Relaxed surfaces of TlCs3SiTe4 (P-43n)

Miller indices refer to the conventional cell with roughly a = 14.8 Å. A slab's termination, or an adsorbate's site, needn't be the most stable one. Unless it was free, the lattice is the bulk crystal's, which may come from another functional.

A (100) slab (24 Cs, 8 Si, 32 Te and 8 Tl atoms), relaxed in r2SCAN+rVV10 with the first 28 atoms held:
72
Lattice="14.7376 0 0 0 14.7376 0 0 0 31.1176" pbc="T T F"
Tl 9.414 5.324 12.562
Tl 5.324 9.414 12.562
Cs 12.574 1.295 12.697
Cs 2.18 6.074 12.681
Cs 12.558 8.663 12.681
Cs 2.163 13.443 12.697
Te 8.769 1.619 12.845
Te 5.968 13.119 12.845
Si 7.369 0 14.202
Te 5.75 1.4 15.559
Te 8.987 13.337 15.559
Cs 6.074 5.205 15.706
Cs 13.443 5.189 15.723
Cs 1.295 9.549 15.723
Cs 8.663 9.532 15.706
Tl 2.045 2.045 15.841
Tl 12.693 12.693 15.841
Te 9.696 5.968 16.268
Te 5.041 8.769 16.268
Te 13.299 1.438 16.448
Te 1.438 13.299 16.448
Te 2.327 5.75 16.486
Te 12.41 8.987 16.486
Cs 9.549 2.163 16.592
Cs 5.189 12.574 16.592
Si 0 0 17.886
Si 3.684 7.369 17.886
Si 11.053 7.369 17.886
Cs 2.066 8.734 8.209
Te 9.036 12.688 8.236
Cs 12.734 13.298 8.173
Cs 1.961 1.467 8.322
Tl 9.816 9.8 8.334
Cs 12.253 6.139 8.448
Te 5.814 8.078 8.597
Cs 9.364 1.583 9.044
Te 13.161 2.296 9.023
Te 1.329 5.152 9.036
Te 1.617 12.51 9.04
Tl 4.897 5.091 9.096
Te 13.297 9.724 9.116
Cs 5.613 11.78 9.325
Te 8.619 5.221 9.352
Si 7.33 7.111 10.329
Si 14.602 3.729 10.527
Si 0.144 11.082 10.547
Te 8.708 8.819 11.534
Cs 5.247 2.224 11.866
Te 1.76 9.669 11.901
Cs 9.622 12.48 11.891
Te 13.041 5.059 11.996
Te 1.41 2.383 12.05
Te 5.837 6.076 12.1
Te 13.42 12.378 12.172
Cs 4.835 2.369 18.942
Cs 9.737 12.535 19.156
Te 1.37 1.476 19.329
Te 12.461 5.808 19.331
Te 2.304 8.975 19.303
Te 13.427 13.169 19.299
Te 5.14 6.06 19.448
Te 9.613 8.725 19.444
Tl 12.834 2.455 19.586
Tl 1.968 12.542 19.614
Cs 1.431 5.314 20.207
Cs 13.36 9.424 20.151
Cs 5.968 9.642 20.153
Te 6.252 13.674 20.279
Te 9.751 1.301 20.39
Cs 8.771 5.103 20.424
Si 7.461 0.895 21.093
Te 6.353 2.555 22.386

A (100) slab (24 Cs, 8 Si, 32 Te and 8 Tl atoms), relaxed in r2SCAN+rVV10 with the first 27 atoms held:
72
Lattice="14.7376 0 0 0 14.7376 0 0 0 29.7606" pbc="T T F"
Te 1.4 2.327 12.136
Te 13.337 12.41 12.136
Tl 9.414 5.324 12.562
Tl 5.324 9.414 12.562
Cs 12.574 1.295 12.697
Cs 2.18 6.074 12.681
Cs 12.558 8.663 12.681
Cs 2.163 13.443 12.697
Te 8.769 1.619 12.845
Te 5.968 13.119 12.845
Si 7.369 0 14.202
Te 5.75 1.4 15.559
Te 8.987 13.337 15.559
Cs 6.074 5.205 15.706
Cs 13.443 5.189 15.723
Cs 1.295 9.549 15.723
Cs 8.663 9.532 15.706
Tl 2.045 2.045 15.841
Tl 12.693 12.693 15.841
Te 9.696 5.968 16.268
Te 5.041 8.769 16.268
Te 13.299 1.438 16.448
Te 1.438 13.299 16.448
Te 2.327 5.75 16.486
Te 12.41 8.987 16.486
Cs 9.549 2.163 16.592
Cs 5.189 12.574 16.592
Te 6.419 1.046 8.278
Cs 2.336 1.451 8.294
Cs 12.66 6.028 8.271
Cs 2.078 8.709 8.271
Cs 12.401 13.287 8.294
Te 8.319 13.691 8.278
Tl 5.979 4.426 8.789
Tl 8.759 10.311 8.789
Te 13.44 2.16 8.938
Te 1.298 12.577 8.938
Te 8.816 5.913 9.019
Te 5.921 8.824 9.019
Te 1.543 5.065 9.112
Te 13.194 9.673 9.112
Cs 9.751 2.312 9.328
Cs 4.986 12.425 9.328
Si 7.369 7.369 10.434
Si 14.723 3.658 10.5
Si 0.015 11.08 10.5
Cs 5.176 2.07 11.848
Cs 9.561 12.668 11.848
Te 13.035 4.998 11.871
Te 5.977 5.87 11.88
Te 8.761 8.868 11.88
Te 1.703 9.74 11.871
Si 0 0 17.918
Si 3.705 7.354 17.878
Si 11.033 7.384 17.878
Cs 5.139 2.068 19.181
Cs 9.599 12.67 19.181
Te 1.396 1.478 19.34
Te 12.407 5.794 19.316
Te 2.331 8.944 19.316
Te 13.341 13.259 19.34
Te 5.118 5.928 19.408
Te 9.62 8.81 19.408
Tl 12.63 2.158 19.637
Tl 2.108 12.58 19.637
Cs 1.358 5.285 20.11
Cs 13.38 9.452 20.11
Cs 8.775 5.255 20.247
Cs 5.962 9.482 20.247
Te 8.828 1.453 20.347
Te 5.91 13.284 20.347
Si 7.369 0 21.811

A (211) slab (48 Cs, 16 Si, 64 Te and 16 Tl atoms), relaxed in r2SCAN+rVV10 with the first 72 atoms held:
144
Lattice="20.8421 0 0 0 25.5262 0 0 0 31.3953" pbc="T T F"
Te 13.497 7.291 13.071
Te 7.345 20.054 13.071
Te 17.766 7.039 13.249
Te 3.076 19.802 13.249
Cs 18.397 1.76 13.478
Cs 2.445 14.523 13.478
Te 2.42 8.109 13.628
Si 2.605 10.636 13.557
Te 18.422 20.873 13.628
Si 18.237 23.399 13.557
Tl 7.529 1.181 13.722
Tl 13.313 1.181 13.722
Tl 7.529 13.944 13.722
Tl 13.313 13.944 13.722
Cs 2.445 0.757 14.187
Te 8.001 7.291 14.207
Cs 18.397 13.52 14.187
Te 12.841 20.054 14.207
Te 10.421 11.933 14.401
Te 10.421 24.696 14.401
Te 4.709 11.595 14.593
Te 16.133 24.359 14.593
Cs 4.584 5.254 14.713
Tl 0 5.435 14.73
Cs 16.258 18.017 14.713
Tl 0 18.198 14.73
Cs 11.035 4.992 14.877
Te 0.655 11.545 14.896
Cs 9.807 17.755 14.877
Te 20.187 24.308 14.896
Te 15.477 11.595 15.728
Te 5.365 24.359 15.728
Cs 15.643 5.254 15.777
Cs 5.199 18.017 15.777
Cs 18.703 9.247 16.124
Cs 12.56 9.266 16.111
Cs 2.139 22.01 16.124
Cs 8.282 22.029 16.111
Te 7.785 3.855 16.369
Te 13.057 16.618 16.369
Cs 7.667 10.269 16.466
Cs 13.175 23.032 16.466
Si 7.816 6.382 16.565
Si 13.026 19.145 16.565
Te 2.034 3.424 16.895
Te 18.808 3.424 16.895
Te 2.034 16.187 16.895
Te 18.808 16.187 16.895
Te 13.057 2.785 17.126
Te 7.785 15.548 17.126
Cs 2.754 9.247 17.189
Cs 18.088 22.01 17.189
Cs 9.807 0.999 17.701
Cs 11.035 13.762 17.701
Te 5.712 7.039 17.815
Te 15.13 19.802 17.815
Cs 16.258 0.757 17.892
Te 9.766 7.341 17.869
Cs 4.584 13.52 17.892
Te 11.077 20.104 17.869
Tl 0 0.713 18.069
Si 0 4.254 18.069
Te 0 6.746 18.069
Si 15.632 10.636 18.069
Tl 0 13.476 18.069
Si 0 17.017 18.069
Te 0 19.509 18.069
Si 5.211 23.399 18.069
Cs 5.199 1.76 18.247
Te 15.786 8.109 18.193
Cs 15.643 14.523 18.247
Te 5.056 20.873 18.193
Te 2.569 3.11 8.289
Te 18.273 15.873 8.289
Cs 5.853 1.055 8.774
Cs 14.989 13.818 8.774
Cs 20.4 0.9 9.051
Cs 0.442 13.663 9.051
Te 15.694 7.107 9.673
Te 5.148 19.87 9.673
Cs 12.583 4.788 10.159
Cs 18.554 4.88 10.185
Cs 2.288 17.643 10.185
Cs 8.259 17.551 10.159
Cs 3.098 6.065 10.454
Cs 17.744 18.828 10.454
Te 18.193 12.517 10.587
Te 2.649 25.28 10.587
Si 2.734 2.289 10.651
Si 18.109 15.052 10.651
Te 12.464 11.916 10.975
Te 8.318 12.276 10.957
Te 8.378 24.679 10.975
Te 12.524 25.039 10.957
Te 2.616 11.325 11.142
Te 18.226 24.088 11.142
Cs 20.188 9.549 11.712
Cs 0.654 22.312 11.712
Te 4.875 2.944 11.809
Te 15.967 15.707 11.809
Cs 5.971 9.487 11.851
Cs 14.871 22.25 11.851
Si 10.398 0.178 12.032
Te 0.768 3.343 11.96
Si 15.6 6.313 12.035
Si 10.444 12.941 12.032
Te 20.074 16.106 11.96
Si 5.242 19.076 12.035
Tl 10.522 9.549 12.141
Cs 15.578 10.169 12.075
Tl 10.32 22.312 12.141
Cs 5.265 22.932 12.075
Te 10.128 2.629 12.246
Te 15.474 3.78 12.237
Te 10.714 15.392 12.246
Te 5.368 16.543 12.237
Te 17.761 11.599 19.103
Te 3.082 24.362 19.103
Tl 2.803 5.472 19.313
Tl 18.039 18.235 19.313
Cs 12.92 5.925 19.491
Te 13.562 11.285 19.468
Cs 7.922 18.689 19.491
Te 7.28 24.048 19.468
Si 13.019 2.119 19.552
Tl 17.898 4.969 19.647
Si 7.823 14.882 19.552
Tl 2.944 17.732 19.647
Te 7.864 12.301 19.718
Te 12.978 25.064 19.718
Tl 10.376 10.079 19.825
Tl 10.466 22.842 19.825
Cs 7.947 4.96 20.051
Cs 12.895 17.723 20.051
Te 20.821 3.344 20.375
Te 0.021 16.107 20.375
Te 15.124 3.003 20.691
Te 5.718 15.766 20.691
Te 11.006 2.941 20.846
Te 9.836 15.704 20.846
Cs 16.23 9.47 21.576
Cs 4.612 22.233 21.576
Cs 13.19 1.017 23.1
Cs 7.652 13.78 23.1

A (210) slab (48 Cs, 16 Si, 64 Te and 16 Tl atoms), relaxed in r2SCAN+rVV10 with the first 49 atoms held:
144
Lattice="14.7376 0 0 0 32.9542 0 0 0 29.3788" pbc="T T F"
Cs 5.205 0.183 12.252
Te 8.769 1.358 12.292
Tl 2.045 9.334 12.4
Cs 8.663 25.985 12.446
Cs 1.295 25.978 12.468
Cs 12.574 1.371 12.648
Cs 12.558 17.833 12.655
Cs 9.549 8.716 12.842
Te 8.807 17.12 12.851
Si 7.369 3.295 13.133
Te 13.119 14.184 13.325
Te 1.438 5.948 13.415
Te 13.337 30.466 13.423
Cs 9.532 30.821 13.41
Te 9.696 22.247 13.462
Te 2.327 22.539 13.559
Te 8.987 5.135 13.779
Tl 9.414 13.734 13.866
Cs 5.189 6.401 13.999
Te 5.93 14.547 14.138
Tl 12.693 5.676 14.229
Cs 6.074 22.086 14.395
Cs 13.443 22.108 14.403
Te 5.968 30.149 14.374
Cs 2.18 13.963 14.591
Cs 2.163 30.425 14.598
Si 7.369 16.477 14.781
Cs 2.163 2.529 14.964
Cs 2.18 18.991 14.971
Te 5.968 2.806 15.188
Cs 13.443 10.846 15.159
Cs 6.074 10.869 15.166
Tl 12.693 27.278 15.333
Te 5.93 18.407 15.424
Cs 5.189 26.554 15.562
Tl 9.414 19.221 15.695
Te 8.987 27.819 15.783
Te 2.327 10.415 16.002
Te 13.337 2.489 16.139
Te 9.696 10.708 16.1
Te 1.438 27.007 16.147
Cs 9.532 2.133 16.152
Te 13.119 18.771 16.236
Si 7.369 29.659 16.429
Te 8.807 15.834 16.711
Cs 9.549 24.238 16.72
Cs 12.558 15.121 16.906
Cs 12.574 31.583 16.914
Cs 1.295 6.976 17.094
Cs 1.954 32.229 8.331
Cs 2.329 15.633 8.42
Cs 6.003 24.342 8.614
Cs 13.38 24.089 8.687
Te 5.797 31.852 8.697
Cs 5.067 6.725 8.937
Te 8.661 8.216 8.879
Tl 12.828 7.393 8.996
Te 5.905 16.823 8.999
Si 6.21 29.456 9.224
Te 13.357 15.406 9.413
Tl 8.949 32.365 9.357
Te 1.359 7.317 9.503
Cs 9.357 15.566 9.461
Te 9.712 23.848 9.543
Te 2.246 23.88 9.497
Te 13.069 32.001 9.623
Cs 9.457 4.428 10.087
Cs 12.664 11.772 10.1
Si 7.576 9.932 10.171
Te 8.531 29.269 10.163
Cs 12.281 28.377 10.253
Cs 8.591 20.119 10.362
Cs 1.538 20.178 10.375
Te 13.336 4.626 10.741
Te 8.765 11.957 10.705
Cs 5.165 13.507 10.682
Te 1.415 29.37 10.669
Te 12.55 21.201 10.794
Te 5.129 21.35 10.815
Tl 1.921 3.697 10.913
Te 1.422 12.635 10.987
Te 5.779 3.883 11.249
Te 5.515 9.528 11.391
Si 14.71 14.718 11.424
Si 14.654 31.285 11.418
Si 0.027 6.564 11.458
Si 11.066 23.102 11.522
Si 3.628 23.221 11.477
Tl 4.616 28.545 11.469
Tl 5.051 17.614 11.775
Te 1.433 0.326 12
Te 1.567 16.618 11.99
Te 13.262 8.464 12.119
Te 5.012 25.344 12.079
Te 12.369 25.159 12.386
Cs 8.652 6.852 17.241
Te 12.341 7.753 17.177
Te 8.831 31.585 17.208
Tl 1.762 23.152 17.342
Te 13.208 24.452 17.412
Cs 5.281 32.773 17.398
Te 5.071 7.702 17.463
Te 1.474 32.607 17.529
Te 1.552 16.325 17.578
Tl 5.025 15.314 17.775
Si 11.057 9.831 18.033
Si 14.702 1.666 18.125
Si 3.672 9.766 18.068
Si 0.039 26.307 18.078
Tl 5.071 4.233 18.196
Si 14.651 18.167 18.161
Te 5.383 23.366 18.151
Te 5.815 29.088 18.343
Tl 1.846 29.275 18.618
Te 5.077 11.728 18.726
Te 1.373 20.22 18.727
Te 1.494 3.57 18.762
Te 12.544 11.728 18.765
Te 8.688 20.981 18.803
Te 13.357 28.254 18.83
Cs 5.126 19.365 18.894
Cs 1.486 12.76 19.177
Cs 8.594 12.833 19.19
Cs 12.247 4.475 19.31
Si 7.468 22.992 19.334
Te 8.23 3.621 19.534
Cs 12.57 21.121 19.458
Cs 9.477 28.482 19.455
Te 13.208 0.914 19.982
Te 2.279 9.1 20.049
Te 9.723 9.087 20.03
Te 1.299 25.434 20.034
Tl 9.08 0.57 20.082
Cs 9.281 17.379 20.108
Te 13.283 17.465 20.149
Te 6.23 1.975 20.504
Tl 12.795 25.489 20.542
Te 5.868 16.055 20.58
Te 8.552 24.712 20.624
Cs 4.974 26.213 20.557
Cs 13.412 8.837 20.845
Cs 6.01 8.809 20.941
Cs 2.216 0.856 21.078
Cs 2.283 17.176 21.188
